Relaxed point defects in K3DySb2O6 (P-3m1)

Each is one defect in a periodic cell, named by the atoms that it adds and removes. Nearby atoms may have rearranged, and its site needn't be the most stable one. Unless it was free, the lattice is the bulk crystal's, which may come from another functional.

Dy in place of one K atom (Dy7K17O36Sb12, charge +2), loosely relaxed in r2SCAN:
72
Lattice="9.0652 5.2338 0 0 10.4676 0 0 0 14.1808" pbc="T T T"
Sb 3.076 1.777 1.13
Sb -0.001 6.915 1.13
Sb 5.984 7.013 1.128
O 7.64 6.056 1.63
O 0.001 8.824 1.64
O 1.424 11.288 1.641
O 2.905 3.372 2.211
O 4.691 6.064 2.21
O 1.469 6.265 2.207
O 6.16 8.607 2.209
O 4.374 11.298 2.207
O 7.597 11.5 2.211
K -0.001 3.545 2.428
K 5.995 3.461 2.429
K 3.065 8.698 2.428
Dy -0.001 0 3.403
Dy 3.02 5.234 3.527
Dy 6.043 10.469 3.527
O -0.001 1.811 4.626
K 3.086 1.783 4.58
O 7.496 4.329 4.626
K 0 6.904 4.58
K 5.976 7.018 4.581
O 1.565 9.565 4.63
O 1.451 4.344 4.865
O 4.578 4.322 4.864
O 3.032 7.041 4.861
O 4.484 9.556 4.862
O 7.612 9.575 4.863
O 6.029 12.273 4.865
Sb 6.103 3.525 5.738
Sb 9.064 8.653 5.738
Sb 2.96 8.759 5.737
K -0.001 0.001 7.054
K 3.022 5.236 7.08
K 6.043 10.467 7.08
Sb 2.957 1.707 8.422
Sb 6.111 6.94 8.423
Sb 0.001 7.055 8.422
O 3.04 3.432 9.285
O 1.453 6.123 9.289
O 4.577 6.148 9.288
O 6.029 8.664 9.289
O 4.491 11.383 9.288
O 7.614 11.354 9.286
O 7.495 6.141 9.548
O 1.576 0.91 9.552
K 5.974 3.449 9.576
K 0.001 3.57 9.576
O 0 8.65 9.552
K 3.093 8.682 9.575
Dy 3.022 5.234 10.628
Dy 6.045 10.468 10.628
Dy 0.002 10.468 10.759
K 3.07 1.772 11.731
K 0.001 6.925 11.731
K 6 7.004 11.729
O 1.469 4.197 11.945
O 4.695 4.407 11.948
O 2.903 7.097 11.946
O 7.597 9.433 11.948
O 4.371 9.639 11.946
O 6.164 12.332 11.945
O 7.642 4.415 12.53
O 9.064 6.876 12.533
O 1.427 9.645 12.538
Sb 5.987 3.456 13.029
Sb 0.001 3.556 13.03
Sb 3.084 8.688 13.034
K 3.022 5.234 14.17
Dy 0.002 10.466 14.172
K 6.043 10.468 14.17

Sb in place of one O atom (Dy6K18O35Sb13, charge +1), loosely relaxed in r2SCAN:
72
Lattice="9.0652 5.2338 0 0 10.4676 0 0 0 14.1808" pbc="T T T"
Sb 2.959 1.805 1.163
Sb 0.023 6.897 1.185
Sb 6.027 6.938 1.223
O 1.558 11.315 2.072
O 4.444 11.389 2.057
O 9.055 13.857 2.061
O 1.468 6.139 2.232
O 4.602 6.079 2.232
O 7.509 6.14 2.168
O 6.036 8.628 2.167
O 7.628 11.322 2.167
O 2.918 3.39 2.274
K 3.03 8.691 2.397
K 6.056 13.962 2.426
K 0.005 3.407 2.491
Dy 5.94 10.504 3.331
Dy 0.02 10.404 3.405
Dy 3.049 5.233 3.52
K 0.239 7.366 4.457
K 3.158 12.039 4.469
K 6.107 6.922 4.594
O 0.14 1.634 4.781
O 4.596 9.498 4.82
O 1.682 9.567 4.76
O 5.981 12.205 4.8
O 7.472 14.74 4.771
O 4.504 4.232 4.898
O 3.044 7.006 4.884
O 1.118 4.397 4.994
Sb 8.136 10.036 5.592
Sb 3.099 8.722 5.781
Sb 6.037 13.883 5.773
Sb 0.639 2.803 6.197
K 3.019 5.299 7.139
K 8.996 15.433 7.136
K 5.69 10.556 7.338
Sb 6.008 7.025 8.335
Sb 3.041 12.209 8.376
Sb 9.025 12.282 8.355
O 1.475 0.943 9.174
O 7.47 6.139 9.236
O 2.972 3.455 9.261
O 1.374 6.089 9.276
O 4.542 6.179 9.276
O 6.021 8.691 9.323
O 7.518 11.448 9.257
O 9.053 13.907 9.431
O 4.381 11.364 9.489
K 6.032 3.529 9.611
K 2.981 8.747 9.621
K 9.014 8.794 9.605
Dy 2.979 5.259 10.623
Dy 9.043 5.287 10.632
Dy 6.042 10.501 10.694
K 2.985 1.79 11.696
K 6.014 7.001 11.669
K 9.041 12.245 11.678
O 1.467 4.348 12.013
O 4.555 4.361 11.965
O 7.466 4.402 11.991
O 2.959 7.073 11.958
O 9.04 7.089 11.975
O 4.514 9.54 12.048
O 7.627 9.625 12.005
O 1.59 9.666 11.977
O 6.046 12.312 12.027
Sb 6.015 3.548 12.938
Sb 2.995 8.743 12.934
Sb 0 3.517 12.953
K 9.038 5.241 14.098
K 3.011 5.26 14.132
K 6.059 10.47 14.107

Sb in place of one O atom (Dy6K18O35Sb13, charge +3), loosely relaxed in r2SCAN:
72
Lattice="9.0652 5.2338 0 0 10.4676 0 0 0 14.1808" pbc="T T T"
Sb 2.876 1.668 1.191
Sb 6.043 6.929 1.195
Sb 8.969 12.098 1.233
O 4.526 5.996 1.991
O 2.916 3.348 2.125
O 1.404 6.061 2.132
O 1.443 0.908 2.245
O 7.451 6.049 2.213
O 4.348 11.288 2.169
O 9.003 13.777 2.218
O 5.977 8.527 2.304
O 7.589 11.193 2.27
K 2.934 8.569 2.389
K 5.972 13.852 2.376
K 9.026 8.62 2.478
Dy 2.939 5.14 3.385
Dy 5.847 10.443 3.379
Dy 9.018 15.519 3.46
K 5.691 6.29 4.257
K 3.086 12.081 4.523
K 9.063 12.157 4.592
O 3.063 6.996 4.745
O 4.478 4.047 4.783
O 1.296 4.368 4.799
O 1.689 9.604 4.789
O 6.149 12.104 4.85
O 7.451 14.738 4.869
O 4.696 9.458 5.139
O 8.801 7.181 5.321
Sb 7.089 8.365 5.741
Sb 3.035 8.627 5.801
Sb 6.003 13.806 5.776
Sb 0.767 3.371 6.322
K 3.213 5.373 7.063
K 0.107 10.325 7.101
K 5.936 10.865 7.356
Sb 0.017 7.056 8.338
Sb 3.091 1.822 8.357
Sb 6.196 7.226 8.368
O 4.721 6.233 9.019
O 7.679 6.318 9.087
O 3.021 3.573 9.158
O 1.544 6.225 9.173
O 1.608 0.991 9.259
O 0.05 8.745 9.279
O 6.027 8.861 9.285
O 7.667 11.46 9.366
O 4.52 11.562 9.435
K 6.095 3.597 9.577
K 3.031 8.836 9.581
K 0.061 3.635 9.677
Dy 0.082 0.08 10.632
Dy 3.03 5.313 10.582
Dy 6.084 10.632 10.755
K 3.04 1.838 11.695
K 0.031 7.085 11.678
K 6.085 7.099 11.695
O 1.48 4.426 11.91
O 4.612 4.422 11.875
O 7.503 4.464 11.898
O 3.099 7.123 11.881
O 0.025 1.888 11.961
O 1.585 9.63 11.971
O 7.621 9.619 12.031
O 4.509 9.656 12.016
O 6.096 12.372 12.104
Sb 0.059 3.564 12.923
Sb 6.06 3.659 12.905
Sb 3.044 8.765 12.903
K 2.996 5.247 14.059
K 9.031 5.237 14.106
K 6.034 10.458 14.137

Sb in place of one O atom (Dy6K18O35Sb13, charge -1), loosely relaxed in r2SCAN:
72
Lattice="9.0652 5.2338 0 0 10.4676 0 0 0 14.1808" pbc="T T T"
Sb 3.107 12.166 1.11
Sb 0.052 6.861 1.213
Sb 6.205 6.971 1.188
O 4.768 5.992 2.03
O 4.666 11.463 2.041
O 8.971 13.828 2.046
O 3.01 3.378 2.064
O 1.624 6.229 2.145
O 1.77 11.14 2.056
O 7.677 6.209 2.192
O 6.017 8.616 2.193
O 7.796 11.145 2.271
K 3.099 8.626 2.402
K 6.163 13.953 2.41
K 0.125 3.387 2.63
Dy 3.167 5.203 3.428
Dy 0.172 10.353 3.478
Dy 6.034 10.455 3.458
K 3.312 12.234 4.398
K 6.061 6.718 4.501
K 0.108 6.799 4.614
O 1.706 4.312 4.723
O 4.346 9.736 4.72
O 0.676 1.557 4.768
O 4.706 4.263 4.773
O 3.342 6.977 4.808
O 1.515 9.143 4.756
O 6.159 12.273 4.753
O 7.582 14.843 4.826
Sb 3.097 8.66 5.732
Sb 6.157 13.927 5.753
Sb 0.87 3.079 6
Sb 7.526 9.237 6.054
K 9.001 5.216 7.075
K 3.099 5.322 7.087
K 5.52 10.916 7.338
Sb 5.876 7.06 8.335
Sb 8.896 12.26 8.33
Sb 2.926 1.789 8.407
O 1.367 1.027 9.243
O 2.908 3.514 9.267
O 1.275 6.155 9.299
O 7.361 6.238 9.301
O 5.806 8.727 9.343
O 8.97 13.961 9.295
O 4.442 6.214 9.391
O 7.401 11.549 9.35
K 8.884 8.792 9.489
K 5.932 3.588 9.625
K 2.901 8.741 9.603
O 4.25 11.444 9.603
Dy 2.885 5.28 10.625
Dy 8.942 5.303 10.603
Dy 5.923 10.506 10.697
K 2.867 1.827 11.717
K 5.92 7.027 11.66
K 8.942 12.265 11.663
O 1.513 9.649 11.929
O 1.389 4.339 12.024
O 4.492 4.343 11.967
O 7.413 4.363 11.978
O 2.874 7.073 12.005
O 8.982 7.058 12.01
O 7.55 9.592 11.962
O 4.447 9.536 12.121
O 5.993 12.287 12.111
Sb 8.979 8.744 12.949
Sb 5.955 3.552 12.96
Sb 2.893 8.756 12.955
K 3.011 5.239 14.121
K 9.055 15.683 14.13
K 6.098 10.427 14.155

Sb in place of one O atom (Dy6K18O35Sb13, charge +2, atomic moments summing to 0.6 μB), loosely relaxed in r2SCAN:
72
Lattice="9.0652 5.2338 0 0 10.4676 0 0 0 14.1808" pbc="T T T"
Sb 2.903 1.728 1.175
Sb 6.084 6.961 1.198
Sb 9.025 12.182 1.228
O 4.589 6.058 2.045
O 2.956 3.4 2.129
O 1.448 6.124 2.133
O 4.402 11.362 2.108
O 1.498 0.938 2.242
O 5.999 8.616 2.205
O 7.632 11.269 2.226
O 9.03 13.849 2.237
O 7.489 6.143 2.259
K 2.978 8.655 2.402
K 6.025 13.927 2.392
K 0.025 3.467 2.46
Dy 5.898 10.497 3.348
Dy 3.011 5.213 3.397
Dy 9.045 15.609 3.495
K 5.73 6.47 4.386
K 3.174 12.106 4.494
K 0.047 6.958 4.595
O 3.059 7.069 4.748
O 4.535 4.148 4.797
O 1.439 4.458 4.804
O 1.634 9.66 4.847
O 6.165 12.177 4.813
O 7.472 4.344 4.887
O 4.583 9.588 4.944
O 8.903 7.28 5.109
Sb 7.395 8.646 5.621
Sb 3.055 8.715 5.786
Sb 6.036 13.856 5.783
Sb 0.923 3.361 6.262
K 3.254 5.449 7.129
K 9.063 15.625 7.127
K 5.863 10.769 7.326
Sb 6.054 7.054 8.349
Sb 9.047 12.237 8.333
Sb 3.065 12.218 8.362
O 2.979 3.511 9.149
O 1.497 6.181 9.205
O 7.577 6.263 9.207
O 6.005 8.762 9.224
O 1.557 0.944 9.251
O 4.64 6.173 9.328
O 7.623 11.392 9.334
O 9.052 13.929 9.272
O 4.483 11.488 9.453
K 6.051 3.525 9.599
K 3.01 8.746 9.595
K 9.035 8.767 9.641
Dy 0.008 0.034 10.623
Dy 3.001 5.246 10.61
Dy 6.053 10.502 10.703
K 3.007 1.765 11.691
K 0 7.012 11.669
K 6.038 7.004 11.682
O 4.545 4.287 11.94
O 1.432 4.358 11.934
O 7.459 4.4 11.926
O 0.021 1.81 11.995
O 3.01 7.046 11.957
O 7.584 9.53 12.009
O 1.549 9.574 11.959
O 4.475 9.568 11.998
O 6.104 12.283 12.051
Sb 0.015 3.497 12.931
Sb 6.037 3.539 12.917
Sb 3 8.723 12.916
K 3.001 5.23 14.078
K 9.033 5.215 14.114
K 6.038 10.441 14.11

Sb in place of one K atom (Dy6K17O36Sb13, charge +4), relaxed in r2SCAN:
72
Lattice="9.0652 5.2338 0 0 10.4676 0 0 0 14.1808" pbc="T T T"
K 6.043 10.467 -0.001
Sb 3.09 1.784 1.042
Sb 5.974 7.015 1.043
Sb 9.063 12.131 1.044
O 1.326 0.765 1.35
O 7.739 6 1.351
O 0.003 8.936 1.352
O 2.829 3.323 2.171
O 4.768 6.019 2.168
O 1.466 6.353 2.167
O 6.233 8.559 2.166
O 4.293 11.251 2.168
O 7.598 11.587 2.172
K 5.952 3.438 2.416
K 3.106 8.674 2.416
K 9.063 8.818 2.416
Dy 9.064 5.233 3.389
Dy 3.02 5.232 3.517
Dy 6.041 10.464 3.517
O 0.002 1.82 4.514
O 1.574 9.556 4.515
O 7.488 14.786 4.511
K 0 6.877 4.594
K 5.956 7.028 4.591
K 3.107 12.26 4.594
O 4.572 4.311 4.82
O 1.446 4.353 4.823
O 3.045 7.037 4.819
O 4.49 9.545 4.822
O 7.615 9.582 4.818
O 6.017 12.268 4.821
Sb 9.063 8.637 5.679
Sb 2.946 8.763 5.68
Sb 6.116 13.997 5.677
K 3.022 5.234 7.089
K 0 10.467 7.099
K 6.042 10.464 7.089
Sb 2.948 1.702 8.498
Sb 6.117 6.935 8.496
Sb 0.001 7.063 8.5
O 3.045 3.429 9.356
O 1.448 6.117 9.359
O 4.574 6.155 9.357
O 6.02 8.661 9.358
O 7.618 11.346 9.354
O 4.491 11.389 9.359
K 5.957 3.439 9.583
K 0 3.589 9.583
K 3.109 8.671 9.584
O 1.575 0.91 9.662
O 7.49 6.141 9.659
O 9.062 13.882 9.663
Dy 3.022 5.233 10.66
Dy 6.044 10.467 10.66
Dy -0.001 0 10.79
K 3.11 1.796 11.761
K 0.001 6.877 11.76
K 5.959 7.026 11.761
O 1.464 4.115 12.006
O 4.771 4.447 12.01
O 2.832 7.141 12.009
O 7.597 9.345 12.01
O 4.295 9.679 12.007
O 6.236 12.375 12.004
O 9.064 6.763 12.822
O 1.328 9.699 12.826
O 7.74 14.934 12.825
Sb 0 3.566 13.132
Sb 3.093 8.682 13.136
Sb 5.975 13.915 13.134
K 3.022 5.23 14.178
Sb 0.002 10.466 14.179

Sb in place of one K atom (Dy6K17O36Sb13, charge +2), loosely relaxed in r2SCAN:
72
Lattice="9.0652 5.2338 0 0 10.4676 0 0 0 14.1808" pbc="T T T"
Sb 9.061 5.236 0.049
Sb 3.064 1.77 1.141
Sb 5.99 7.008 1.125
Sb 9.064 12.16 1.142
O 1.414 0.82 1.709
O 7.657 6.049 1.66
O 9.054 14.062 1.716
O 2.905 3.368 2.217
O 4.704 6.058 2.21
O 1.469 6.267 2.21
O 6.164 8.596 2.212
O 4.371 11.296 2.21
O 7.601 11.493 2.214
K 0.001 3.541 2.441
K 3.058 8.701 2.443
K 6 13.927 2.443
Dy 3.022 5.233 3.533
Dy 0.002 10.465 3.462
Dy 6.043 10.467 3.534
K 0 6.904 4.594
K 5.976 7.016 4.597
K 3.086 12.248 4.595
O 7.486 4.332 4.66
O 9.063 7.053 4.657
O 1.569 9.561 4.669
O 4.572 4.316 4.868
O 1.449 4.35 4.866
O 3.039 7.039 4.862
O 4.487 9.553 4.865
O 7.611 9.578 4.867
O 6.027 12.271 4.864
Sb -0.001 3.435 5.755
Sb 6.088 3.516 5.754
Sb 2.975 8.749 5.756
K 3.02 5.235 7.092
K 9.059 5.235 7.118
K 6.041 10.465 7.092
Sb 6.096 6.946 8.423
Sb 0 7.039 8.42
Sb 2.968 12.179 8.421
O 3.037 3.429 9.3
O 1.452 6.128 9.309
O 4.577 6.145 9.304
O 6.033 8.662 9.304
O 4.484 11.375 9.308
O 7.612 11.356 9.3
O 1.56 0.912 9.511
O 7.496 6.136 9.515
O 9.056 13.892 9.511
K -0.001 3.555 9.588
K 3.08 8.687 9.599
K 5.984 13.921 9.589
Dy 3.023 5.23 10.641
Dy 6.045 10.465 10.641
Dy 0.002 10.465 10.755
K 0.004 6.939 11.731
K 6.007 6.998 11.729
K 3.057 12.224 11.729
O 1.468 4.204 11.964
O 4.681 4.391 11.967
O 2.927 7.078 11.971
O 7.603 9.449 11.967
O 4.399 9.622 11.971
O 6.153 12.324 11.964
O 1.449 9.633 12.414
O 7.629 4.414 12.481
O 9.054 6.885 12.485
Sb 0.001 3.55 13.041
Sb 3.069 8.694 13.024
Sb 5.99 13.923 13.039
K 3.02 5.227 14.171
K 6.046 10.467 14.171

Sb in place of one K atom (Dy6K17O36Sb13, charge +3, atomic moments summing to 0.9 μB), relaxed in r2SCAN:
72
Lattice="9.0652 5.2338 0 0 10.4676 0 0 0 14.1808" pbc="T T T"
Sb 9.061 5.233 0.006
Sb 3.083 1.781 1.09
Sb 5.976 7.016 1.083
Sb 9.064 12.138 1.09
O 1.376 0.796 1.523
O 7.689 6.029 1.498
O 9.059 14.108 1.527
O 2.871 3.349 2.197
O 4.732 6.041 2.191
O 1.468 6.305 2.191
O 6.196 8.581 2.191
O 4.337 11.276 2.192
O 7.6 11.536 2.196
K 5.977 3.45 2.423
K -0.001 3.564 2.423
K 3.082 8.688 2.422
Dy 0.001 10.466 3.414
Dy 3.022 5.233 3.525
Dy 6.043 10.467 3.526
O 0.002 1.819 4.572
K 3.101 1.789 4.595
O 7.488 4.326 4.573
K 0 6.886 4.595
K 5.964 7.024 4.592
O 1.572 9.558 4.578
O 1.449 4.35 4.846
O 4.575 4.315 4.845
O 3.04 7.04 4.843
O 4.487 9.551 4.845
O 7.613 9.577 4.845
O 6.026 12.271 4.845
Sb 0 3.412 5.712
Sb 6.109 3.527 5.713
Sb 2.955 8.76 5.715
K 3.021 5.235 7.091
K 6.042 10.464 7.091
K 9.064 15.699 7.107
Sb 6.109 6.939 8.463
Sb 0 7.053 8.462
Sb 2.956 12.172 8.463
O 3.04 3.429 9.327
O 1.449 6.125 9.339
O 4.576 6.149 9.331
O 6.028 8.661 9.333
O 4.484 11.38 9.339
O 7.613 11.353 9.328
O 1.566 0.911 9.595
K -0.001 3.578 9.585
O 7.493 6.138 9.596
K 3.1 8.675 9.587
K 5.964 13.91 9.583
O 9.058 13.887 9.595
Dy 3.023 5.231 10.653
Dy 6.044 10.465 10.654
Dy 0.001 10.465 10.772
K 0.002 6.907 11.754
K 5.979 7.014 11.752
K 3.085 12.243 11.753
O 1.467 4.156 11.982
O 4.726 4.418 11.985
O 2.881 7.109 11.989
O 7.6 9.397 11.986
O 4.347 9.647 11.989
O 6.196 12.349 11.981
O 1.386 9.666 12.626
O 7.682 4.441 12.664
O 9.057 6.824 12.666
Sb 0.002 3.563 13.089
Sb 3.082 8.686 13.088
Sb 5.978 13.916 13.089
K 3.021 5.231 14.177
K 6.043 10.467 14.177

Sb in place of one Dy atom (Dy5K18O36Sb13, charge +2), loosely relaxed in r2SCAN:
72
Lattice="9.0652 5.2338 0 0 10.4676 0 0 0 14.1808" pbc="T T T"
Sb 6.159 6.907 1.343
Sb 2.903 12.141 1.342
Sb 9.064 12.34 1.339
O 2.947 3.378 2.24
O 4.659 6.1 2.242
O 1.451 6.221 2.245
O 6.108 8.611 2.24
O 4.404 11.336 2.243
O 7.615 11.448 2.243
K 0 3.552 2.425
O 7.653 6.049 2.377
K 3.079 8.684 2.428
O 1.41 11.276 2.368
K 5.984 13.914 2.425
O 9.055 14.071 2.357
Dy 3.02 5.231 3.546
Sb 0.002 10.458 3.545
Dy 6.041 10.464 3.546
O 0.004 1.616 4.727
K 0 6.905 4.665
K 5.979 7.011 4.668
O 1.416 9.639 4.713
K 3.079 12.239 4.664
O 7.661 14.872 4.724
O 4.666 4.366 4.845
O 7.615 9.473 4.845
O 1.452 4.24 4.852
O 2.958 7.08 4.856
O 4.406 9.593 4.852
O 6.109 12.316 4.854
Sb -0.001 3.347 5.748
Sb 2.905 8.785 5.751
Sb 6.159 14.02 5.751
K 3.022 5.23 7.132
K 6.043 10.464 7.131
K 9.063 15.696 7.167
Sb 3.023 1.745 8.344
Sb 0 6.976 8.345
Sb 6.042 6.978 8.344
O 1.559 0.901 9.278
O 3.023 3.433 9.279
O 1.463 6.132 9.277
O 4.579 6.133 9.278
O 7.504 6.134 9.28
O 6.041 8.667 9.278
O 4.484 11.366 9.278
O 7.602 11.365 9.278
O 9.063 13.898 9.28
K -0.001 3.487 9.595
K 6.044 3.489 9.595
K 3.02 8.723 9.594
Dy 0 -0.001 10.637
Dy 3.021 5.233 10.637
Dy 6.043 10.467 10.637
K 3.02 1.743 11.678
K -0.001 6.98 11.678
K 6.044 6.977 11.677
O 0.001 1.801 11.993
O 1.461 4.335 11.994
O 4.579 4.334 11.995
O 3.023 7.032 11.996
O 1.561 9.565 11.991
O 4.486 9.566 11.996
O 7.6 9.567 11.995
O 6.041 12.266 11.995
O 7.505 14.799 11.993
Sb -0.001 3.49 12.929
Sb 6.041 3.488 12.928
Sb 3.023 8.722 12.929
K 3.019 5.231 14.141
K 6.042 10.467 14.142
K 9.064 15.698 14.107

K in place of one Dy atom (Dy11K37O72Sb24, charge -2), relaxed in r2SCAN:
144
Lattice="12.0869 0 -7.0904 -6.0434 10.4676 -7.0904 6.0434 10.4676 7.0904" pbc="T T T"
K 6.042 10.466 -14.101
K 6.044 10.465 -10.637
K 6.049 7.184 -9.645
K 3.196 12.104 -9.647
K 8.883 12.11 -9.649
O 9.159 6.986 -9.288
O 1.48 9.526 -9.288
O 7.5 14.905 -9.292
O 4.349 9.468 -8.984
O 7.752 9.489 -8.984
O 6.04 12.435 -8.988
Sb 2.839 8.613 -8.235
Sb 9.255 8.621 -8.236
Sb 6.04 14.169 -8.236
K 6.044 10.467 -7.173
K 9.066 5.236 -7.09
K 0.003 10.469 -7.091
K 9.063 15.7 -7.092
Sb 8.878 1.849 -5.945
Sb -0.001 6.974 -5.85
Sb 6.031 6.988 -5.855
Sb 12.09 6.979 -5.85
Sb 3.037 12.218 -5.856
Sb 9.062 12.196 -5.855
Sb -2.839 12.322 -5.947
Sb 12.09 17.229 -5.944
Sb 6.039 17.451 -5.849
O 10.382 0.984 -5.195
O -4.334 11.441 -5.199
O 12.078 18.966 -5.202
O 7.509 0.949 -4.896
O 3.011 3.43 -4.892
O 8.971 3.483 -4.893
O -1.447 6.112 -4.899
O 1.459 6.131 -4.894
O 4.58 6.135 -4.895
O 10.627 6.15 -4.9
O 7.492 6.176 -4.89
O 13.559 6.156 -4.901
O 0.012 8.658 -4.903
O 6.019 8.661 -4.883
O 12.093 8.666 -4.895
O 7.62 11.346 -4.885
O -1.462 11.434 -4.897
O 1.605 11.355 -4.891
O 4.492 11.391 -4.885
O 10.528 11.368 -4.894
O 13.653 11.362 -4.892
O 3.023 13.901 -4.895
O 9.031 13.867 -4.89
O -2.944 13.955 -4.896
O 10.63 16.489 -4.891
O 13.558 16.508 -4.891
O 1.465 16.613 -4.891
O 4.578 16.61 -4.893
O 7.49 16.593 -4.904
O 6.019 19.133 -4.895
K 6.03 3.499 -4.567
K 3.019 8.727 -4.585
K 9.064 8.719 -4.584
K 12.084 13.94 -4.566
K 0.014 13.964 -4.568
K 6.047 13.956 -4.584
K 12.083 3.283 -4.534
K -3.2 8.823 -4.536
K 9.247 19.289 -4.535
Dy 0.008 10.468 -3.552
Dy 6.043 10.467 -3.562
Dy 6.036 0.001 -3.538
Dy -3.016 5.228 -3.539
Dy 3.024 5.235 -3.545
Dy 9.061 5.241 -3.549
Dy 12.086 10.469 -3.545
Dy 3.021 15.701 -3.544
Dy 9.058 15.693 -3.55
K 3.026 1.741 -2.505
K 0.015 6.971 -2.523
K 6.051 6.979 -2.507
K 12.087 6.994 -2.522
K 3.018 12.205 -2.508
K 9.059 12.219 -2.507
K 15.109 12.219 -2.505
K -0.007 17.443 -2.505
K 6.029 17.439 -2.52
O 6.028 1.813 -2.189
O -1.446 4.297 -2.196
O 1.465 4.335 -2.196
O 4.589 4.343 -2.193
O 7.494 4.354 -2.192
O 10.62 4.442 -2.191
O 3.037 7.038 -2.198
O 9.037 7.07 -2.197
O 15.133 7.067 -2.199
O -1.467 9.517 -2.2
O 1.602 9.575 -2.198
O 4.504 9.554 -2.186
O 7.606 9.593 -2.187
O 10.518 9.581 -2.197
O 13.646 9.572 -2.195
O 0.024 12.269 -2.192
O 6.019 12.258 -2.187
O 12.078 12.273 -2.195
O -1.448 14.808 -2.19
O 1.463 14.793 -2.195
O 4.576 14.788 -2.197
O 7.489 14.757 -2.197
O 10.61 14.779 -2.192
O 13.546 14.787 -2.188
O 8.962 17.445 -2.194
O 3.022 17.501 -2.196
O 4.445 20.042 -2.193
Sb 0.016 3.479 -1.235
Sb 6.048 3.496 -1.239
Sb 3.04 8.719 -1.242
Sb 9.06 8.743 -1.24
Sb 15.11 8.74 -1.235
Sb 6.029 13.941 -1.24
Sb 0.001 13.951 -1.241
Sb 12.079 13.96 -1.24
Sb 3.006 19.183 -1.234
K 3.026 5.257 0.008
K 9.046 5.253 -0.008
K 0.024 10.475 -0.01
K 6.043 10.467 0
K 12.063 10.461 0.009
K 3.038 15.686 0.01
K 9.058 15.676 -0.009
Sb 6.055 6.992 1.241
Sb 3.027 12.195 1.241
Sb 9.047 12.215 1.242
O 4.592 6.173 2.191
O 6.06 8.674 2.191
O 4.48 11.345 2.189
O 7.585 11.379 2.189
O 10.484 11.356 2.196
O 3.051 13.87 2.195
K 3.022 8.716 2.506
K 9.069 8.727 2.509
K 6.038 13.959 2.507
Dy 3.023 5.241 3.549
Dy 6.043 10.467 3.562
O 7.596 9.541 4.88
O 4.465 9.584 4.88
O 6.069 12.275 4.881
